Relaxed structures from a DFT study of the aqueous cleavage of the Si-N bond of Si(NHSiH3)2(OH)-NHSiH3 (a cluster model of silicon nitride) by water (helped by HF); 3 further explicit waters

They can include metastable forms and fragments. Learned potentials proposed many of the starting structures.

The reactants' complex (1 F, 22 H, 3 N, 5 O and 4 Si atoms, singlet), relaxed in B3LYP-D4 in a continuum of water:
35
pbc="F F F"
O -1.288 0.147 0.262
Si 0.015 -0.848 0.099
N 0.656 -0.868 -1.488
Si 0.572 -2.175 -2.619
N -0.57 -2.405 0.504
Si -2.219 -2.931 0.552
N 1.304 -0.301 1.124
Si 2.946 -0.874 0.931
O -1.565 2.038 -1.601
F 1.117 2.31 -1.981
O 1.574 2.442 0.34
O -0.389 3.761 1.574
O -1.658 1.567 2.572
H -1.427 0.846 -0.439
H 1.044 0.009 -1.844
H 1.277 -3.383 -2.121
H 1.221 -1.722 -3.874
H -0.826 -2.577 -2.925
H 0.123 -3.094 0.801
H -2.957 -2.426 1.741
H -2.225 -4.414 0.599
H -2.95 -2.472 -0.654
H 1.037 -0.15 2.101
H 3.609 -0.159 -0.185
H 3.003 -2.331 0.644
H 3.669 -0.598 2.195
H -2.016 1.71 -2.394
H -0.631 2.178 -1.874
H 1.338 2.386 -0.932
H 0.844 2.964 0.787
H 1.481 1.514 0.678
H -0.926 3.021 1.961
H -0.977 4.191 0.934
H -2.605 1.649 2.761
H -1.6 0.993 1.77

The products' complex (1 F, 22 H, 3 N, 5 O and 4 Si atoms, singlet), relaxed in B3LYP-D4 in a continuum of water:
35
pbc="F F F"
O 0.682 0.858 -0.617
Si 0.604 -0.714 -1.121
N 1.797 -1.456 -0.133
Si 3.044 -0.706 0.803
N 1.01 -0.958 -2.768
Si 2.57 -1.326 -3.422
N -0.673 1.29 1.858
Si -0.124 0.562 3.438
O -0.904 2.602 -1.857
F -2.553 -0.171 0.729
O -0.914 -1.3 -0.946
O -3.308 1.687 -0.968
O -3.027 -1.851 2.723
H -3.345 -1.306 3.457
H 1.83 -2.476 -0.156
H 3.923 0.164 -0.02
H 2.499 0.145 1.892
H 3.863 -1.784 1.409
H 0.249 -0.896 -3.445
H 2.505 -1.147 -4.894
H 3.002 -2.721 -3.14
H 3.612 -0.426 -2.865
H -0.942 2.279 1.947
H -1.283 0.676 4.343
H 0.224 -0.836 3.131
H 1.027 1.357 3.899
H -0.871 2.528 -2.823
H -1.808 2.28 -1.599
H -3.083 0.955 -0.336
H -1.527 -0.897 -0.273
H 0.138 1.527 -1.12
H -3.85 1.272 -1.656
H 0.032 1.239 1.088
H -1.511 0.767 1.462
H -2.889 -1.214 1.979

An intermediate (1 F, 22 H, 3 N, 5 O and 4 Si atoms, singlet), relaxed in B3LYP-D4 in a continuum of water:
35
pbc="F F F"
O 0.299 -0.734 1.617
Si 0.656 -0.401 0.048
N 0.609 1.265 -0.452
Si 1.271 1.919 -1.906
N 1.142 -1.587 -1.106
Si 0.228 -2.275 -2.408
N 2.567 -0.189 0.662
Si 2.88 1.355 1.544
O -3.052 1.432 2.06
F -2.05 -0.86 2.677
O -1.138 -0.679 -0.535
O -2.662 -2.378 0.724
O -2.784 1.328 -0.615
H -0.637 -0.773 1.966
H -0.181 1.797 -0.081
H 0.462 1.636 -3.123
H 2.618 1.333 -2.115
H 1.384 3.394 -1.774
H 2.112 -1.895 -1.088
H -0.868 -3.173 -1.964
H 1.189 -3.092 -3.195
H -0.356 -1.255 -3.314
H 3.207 -0.246 -0.139
H 1.695 1.745 2.324
H 3.265 2.373 0.549
H 4.02 1.095 2.456
H -2.657 0.553 2.337
H -2.505 2.106 2.49
H 2.805 -0.997 1.25
H -1.694 -1.409 -0.108
H -1.743 0.129 -0.626
H -2.283 -3.259 0.857
H -2.501 -1.877 1.58
H -2.895 1.47 0.365
H -2.399 2.15 -0.957
